Relaxed surfaces of CdOHF (P-3m1)

Miller indices refer to the conventional cell with roughly a = 3.5 Å, c = 8.9 Å. A slab's termination, or an adsorbate's site, needn't be the most stable one. Unless it was free, the lattice is the bulk crystal's, which may come from another functional.

A (0001) slab (4 Cd, 4 F, 4 H and 4 O atoms), relaxed in r2SCAN+rVV10:
16
Lattice="3.5067 0 0 -1.7534 3.0369 0 0 0 29.5726" pbc="T T F"
F 0 2.025 7.292
Cd 0 0 8.288
O 1.753 1.012 9.372
H 1.753 1.012 10.337
H 0 2.025 10.767
O 0 2.025 11.733
Cd 0 0 12.817
F 1.753 1.012 13.805
F 0 2.025 15.768
Cd 0 0 16.756
O 1.753 1.012 17.84
H 1.753 1.012 18.805
H 0 2.025 19.235
O 0 2.025 20.201
Cd 0 0 21.285
F 1.753 1.012 22.281

A (0001) slab (6 Cd, 6 F, 6 H and 6 O atoms), relaxed in r2SCAN+rVV10 with the first 8 atoms held:
24
Lattice="3.5067 0 0 -1.7534 3.0369 0 0 0 38.2507" pbc="T T F"
F 0 2.025 15.868
Cd 0 0 16.856
O 1.753 1.012 17.935
H 1.753 1.012 18.895
H 0 2.025 19.356
O 0 2.025 20.316
Cd 0 0 21.395
F 1.753 1.012 22.383
F 0 2.025 7.402
Cd 0 0 8.399
O 1.753 1.012 9.483
H 1.753 1.012 10.448
H 0 2.025 10.878
O 0 2.025 11.843
Cd 0 0 12.928
F 1.753 1.012 13.915
F 0 2.025 24.336
Cd 0 0 25.323
O 1.753 1.012 26.407
H 1.753 1.012 27.373
H 0 2.025 27.802
O 0 2.025 28.768
Cd 0 0 29.852
F 1.753 1.012 30.848
